Relaxed structures: Ta2NbO6

Films of Ta2NbO6 were cut with (001), (100) or (101) faces. Each has the bulk's composition, and bare surfaces. Indices refer to the conventional cell of the ordered crystal (P42/mnm). On the tetragonal axes of the simpler crystal in which Nb and Ta aren't told apart, (001) is of the type {001}, (100) is of the type {100} and (101) is of the type {301}. The in-plane lattice was held at the bulk's, and all atoms relaxed.

Ta2NbO6 (P42/mnm), relaxed in r2SCAN+D3(BJ):
{"group": "P4_2/mnm", "cell": {"a": 4.935, "c": 8.674}, "sites": [["Nb", "2a", 0, 0, 0], ["O", "4f", 0.196, 0.804, 0.5], ["O", "8j", 0.2167, 0.7833, 0.1694], ["Ta", "4e", 0, 0, 0.3203]]}

The (001) surface of Ta2NbO6 (P42/mnm), 13.0 Å film, relaxed in r2SCAN:
27
Lattice="4.9469 0 0 0 4.9469 0 0 0 24.7435" pbc="T T F"
O 1.353 1.353 6.502
O 3.594 3.594 6.502
Ta 0 0 6.907
Nb 2.473 2.473 7.615
O 3.848 1.099 8.093
O 1.099 3.848 8.093
Ta 0 0 9.525
O 1.474 1.474 9.452
O 3.473 3.473 9.452
Ta 2.473 2.473 10.807
O 3.881 1.066 10.933
O 1.066 3.881 10.933
Nb 0 0 12.372
O 1.518 1.518 12.372
O 3.429 3.429 12.372
O 3.881 1.066 13.811
O 1.066 3.881 13.811
Ta 2.473 2.473 13.936
Ta 0 0 15.219
O 1.474 1.474 15.291
O 3.473 3.473 15.291
O 3.848 1.099 16.65
O 1.099 3.848 16.65
Nb 2.473 2.473 17.129
Ta 0 0 17.836
O 1.353 1.353 18.242
O 3.594 3.594 18.242

The (001) surface of Ta2NbO6 (P42/mnm), 13.0 Å film, relaxed in PBEsol:
27
Lattice="4.9348 0 0 0 4.9348 0 0 0 24.7435" pbc="T T F"
O 1.349 1.349 6.524
O 3.586 3.586 6.524
Ta 0 0 6.925
Nb 2.467 2.467 7.658
O 3.846 1.088 8.124
O 1.088 3.846 8.124
Ta 0 0 9.542
O 1.467 1.467 9.457
O 3.468 3.468 9.457
Ta 2.467 2.467 10.819
O 3.876 1.059 10.957
O 1.059 3.876 10.957
Nb 0 0 12.372
O 1.504 1.504 12.372
O 3.43 3.43 12.372
O 3.876 1.059 13.787
O 1.059 3.876 13.787
Ta 2.467 2.467 13.925
Ta 0 0 15.201
O 1.467 1.467 15.286
O 3.468 3.468 15.286
O 3.846 1.088 16.62
O 1.088 3.846 16.62
Nb 2.467 2.467 17.085
Ta 0 0 17.818
O 1.349 1.349 18.22
O 3.586 3.586 18.22

The (001) surface of Ta2NbO6 (P42/mnm), 13.0 Å film, relaxed in r2SCAN+D3(BJ):
27
Lattice="4.9358 0 0 0 4.9358 0 0 0 24.7435" pbc="T T F"
O 1.35 1.35 6.502
O 3.586 3.586 6.502
Ta 0 0 6.911
Nb 2.468 2.468 7.621
O 3.84 1.096 8.102
O 1.096 3.84 8.102
Ta 0 0 9.528
O 1.47 1.47 9.454
O 3.466 3.466 9.454
Ta 2.468 2.468 10.809
O 3.872 1.064 10.937
O 1.064 3.872 10.937
Nb 0 0 12.372
O 1.513 1.513 12.372
O 3.423 3.423 12.372
O 3.872 1.064 13.806
O 1.064 3.872 13.806
Ta 2.468 2.468 13.934
Ta 0 0 15.215
O 1.47 1.47 15.29
O 3.466 3.466 15.29
O 3.84 1.096 16.642
O 1.096 3.84 16.642
Nb 2.468 2.468 17.122
Ta 0 0 17.832
O 1.35 1.35 18.242
O 3.586 3.586 18.242

The (100) surface of Ta2NbO6 (P42/mnm), 9.9 Å film, relaxed in r2SCAN:
36
Lattice="4.9469 0 0 0 8.6903 0 0 0 22.5365" pbc="T T F"
O 4.451 1.402 6.377
O 4.451 7.288 6.377
O 4.136 4.345 6.607
Ta 4.823 2.811 7.558
Ta 4.823 5.879 7.558
Nb 4.727 0 7.837
O 1.13 4.345 8.247
O 1.149 1.476 8.421
O 1.149 7.215 8.421
O 3.552 2.836 8.973
O 3.552 5.854 8.973
O 3.331 0 9.099
Ta 2.291 1.642 10.046
Nb 2.379 4.345 10.015
Ta 2.291 7.048 10.046
O 1.328 0 10.886
O 1.19 2.907 11.074
O 1.19 5.783 11.074
O 3.663 1.438 11.462
O 3.663 7.252 11.462
O 3.801 4.345 11.651
Nb 4.852 0 12.522
Ta 4.765 2.703 12.491
Ta 4.765 5.987 12.491
O 0.858 4.345 13.437
O 1.078 1.509 13.563
O 1.078 7.182 13.563
O 3.623 2.87 14.115
O 3.623 5.821 14.115
O 3.603 0 14.289
Nb 2.254 4.345 14.7
Ta 2.349 1.534 14.979
Ta 2.349 7.156 14.979
O 1.663 0 15.929
O 1.978 2.943 16.16
O 1.978 5.747 16.16

The (100) surface of Ta2NbO6 (P42/mnm), 9.9 Å film, relaxed in PBEsol:
36
Lattice="4.9348 0 0 0 8.6506 0 0 0 22.5365" pbc="T T F"
O 4.444 1.382 6.391
O 4.444 7.268 6.391
O 4.132 4.325 6.611
Ta 4.812 2.801 7.577
Ta 4.812 5.85 7.577
Nb 4.724 0 7.838
O 1.129 4.325 8.265
O 1.142 1.455 8.43
O 1.142 7.196 8.43
O 3.53 2.825 8.983
O 3.53 5.825 8.983
O 3.324 0 9.095
Nb 2.375 4.325 10.019
Ta 2.287 1.621 10.058
Ta 2.287 7.029 10.058
O 1.312 0 10.911
O 1.194 2.916 11.071
O 1.194 5.734 11.071
O 3.662 1.409 11.465
O 3.662 7.241 11.465
O 3.779 4.325 11.625
Nb 4.842 0 12.518
Ta 4.754 2.704 12.479
Ta 4.754 5.947 12.479
O 0.857 4.325 13.441
O 1.063 1.5 13.554
O 1.063 7.151 13.554
O 3.609 2.871 14.106
O 3.609 5.78 14.106
O 3.596 0 14.271
Nb 2.256 4.325 14.698
Ta 2.345 1.524 14.96
Ta 2.345 7.126 14.96
O 1.664 0 15.926
O 1.976 2.943 16.146
O 1.976 5.708 16.146

The (100) surface of Ta2NbO6 (P42/mnm), 9.9 Å film, relaxed in r2SCAN+D3(BJ):
36
Lattice="4.9358 0 0 0 8.6727 0 0 0 22.5365" pbc="T T F"
O 4.431 1.398 6.381
O 4.431 7.275 6.381
O 4.12 4.336 6.615
Ta 4.814 2.804 7.561
Ta 4.814 5.869 7.561
Nb 4.719 0 7.843
O 1.135 4.336 8.243
O 1.16 1.472 8.413
O 1.16 7.201 8.413
O 3.555 2.831 8.987
O 3.555 5.841 8.987
O 3.331 0 9.113
Ta 2.285 1.638 10.047
Nb 2.372 4.336 10.017
Ta 2.285 7.034 10.047
O 1.312 0 10.878
O 1.175 2.902 11.065
O 1.175 5.77 11.065
O 3.643 1.434 11.472
O 3.643 7.239 11.472
O 3.78 4.336 11.658
Nb 4.84 0 12.52
Ta 4.753 2.698 12.49
Ta 4.753 5.975 12.49
O 0.863 4.336 13.423
O 1.087 1.505 13.55
O 1.087 7.168 13.55
O 3.628 2.865 14.124
O 3.628 5.808 14.124
O 3.603 0 14.294
Nb 2.251 4.336 14.694
Ta 2.346 1.532 14.975
Ta 2.346 7.14 14.975
O 1.652 0 15.921
O 1.963 2.939 16.155
O 1.963 5.734 16.155

The (101) surface of Ta2NbO6 (P42/mnm), 8.6 Å film, relaxed in r2SCAN:
36
Lattice="9.9996 0 0 0 4.9469 0 0 0 20.5805" pbc="T T F"
O 3.377 1.194 6.492
O 8.377 1.279 6.492
O 1.378 2.785 6.458
O 6.378 4.636 6.458
Ta 4.859 0.37 7.283
Ta 9.859 2.104 7.283
Nb 7.765 0.104 8.007
Nb 2.765 2.369 8.007
O 9.212 3.646 8.096
O 4.213 3.774 8.096
O 6.08 1.056 8.592
O 1.08 1.418 8.592
O 6.871 3.525 9.318
O 1.871 3.895 9.318
Ta 5.104 2.517 9.646
Ta 0.104 4.904 9.646
O 8.329 1.082 9.762
O 3.329 1.391 9.762
O 9.299 3.556 10.819
O 4.299 3.865 10.819
Ta 2.524 0.043 10.934
Ta 7.524 2.43 10.934
O 0.757 1.052 11.262
O 5.757 1.422 11.262
O 1.548 3.529 11.988
O 6.548 3.891 11.988
O 8.416 1.173 12.485
O 3.416 1.301 12.485
Nb 9.863 2.578 12.574
Nb 4.863 4.843 12.574
Ta 2.769 2.843 13.297
Ta 7.769 4.577 13.297
O 6.25 0.311 14.122
O 1.25 2.162 14.122
O 4.251 3.668 14.088
O 9.251 3.753 14.088

The (101) surface of Ta2NbO6 (P42/mnm), 8.6 Å film, relaxed in PBEsol:
36
Lattice="9.9592 0 0 0 4.9348 0 0 0 20.5805" pbc="T T F"
O 3.367 1.208 6.504
O 8.347 1.259 6.504
O 1.38 2.797 6.48
O 6.36 4.606 6.48
Ta 4.842 0.378 7.301
Ta 9.822 2.089 7.301
Nb 7.724 0.088 8.013
Nb 2.745 2.379 8.013
O 9.182 3.636 8.111
O 4.203 3.766 8.111
O 6.068 1.059 8.604
O 1.089 1.408 8.604
O 6.846 3.527 9.323
O 1.867 3.876 9.323
Ta 5.081 2.517 9.649
Ta 0.101 4.885 9.649
O 8.306 1.088 9.743
O 3.326 1.379 9.743
O 9.251 3.556 10.837
O 4.271 3.847 10.837
Ta 2.517 0.05 10.932
Ta 7.496 2.418 10.932
O 0.751 1.059 11.258
O 5.731 1.408 11.258
O 1.529 3.527 11.976
O 6.509 3.875 11.976
O 8.374 1.169 12.47
O 3.395 1.299 12.47
Nb 9.832 2.556 12.567
Nb 4.853 4.846 12.567
Ta 2.755 2.846 13.28
Ta 7.735 4.556 13.28
O 6.217 0.329 14.101
O 1.238 2.138 14.101
O 4.23 3.676 14.077
O 9.21 3.726 14.077

The (101) surface of Ta2NbO6 (P42/mnm), 8.6 Å film, relaxed in r2SCAN+D3(BJ):
36
Lattice="9.9789 0 0 0 4.9358 0 0 0 20.5805" pbc="T T F"
O 3.369 1.194 6.488
O 8.358 1.274 6.488
O 1.377 2.793 6.462
O 6.367 4.611 6.462
Ta 4.85 0.373 7.281
Ta 9.84 2.095 7.281
Nb 7.749 0.1 8.007
Nb 2.759 2.368 8.007
O 9.194 3.631 8.103
O 4.205 3.773 8.103
O 6.074 1.066 8.583
O 1.084 1.402 8.583
O 6.858 3.527 9.324
O 1.869 3.876 9.324
Ta 5.093 2.513 9.648
Ta 0.104 4.891 9.648
O 8.313 1.08 9.76
O 3.323 1.388 9.76
O 9.279 3.548 10.821
O 4.289 3.856 10.821
Ta 2.519 0.045 10.933
Ta 7.508 2.423 10.933
O 0.754 1.06 11.256
O 5.744 1.408 11.256
O 1.539 3.534 11.997
O 6.528 3.87 11.997
O 8.397 1.163 12.477
O 3.408 1.305 12.477
Nb 9.843 2.568 12.573
Nb 4.853 4.836 12.573
Ta 2.762 2.841 13.3
Ta 7.752 4.563 13.3
O 6.235 0.325 14.119
O 1.246 2.143 14.119
O 4.243 3.662 14.092
O 9.233 3.742 14.092
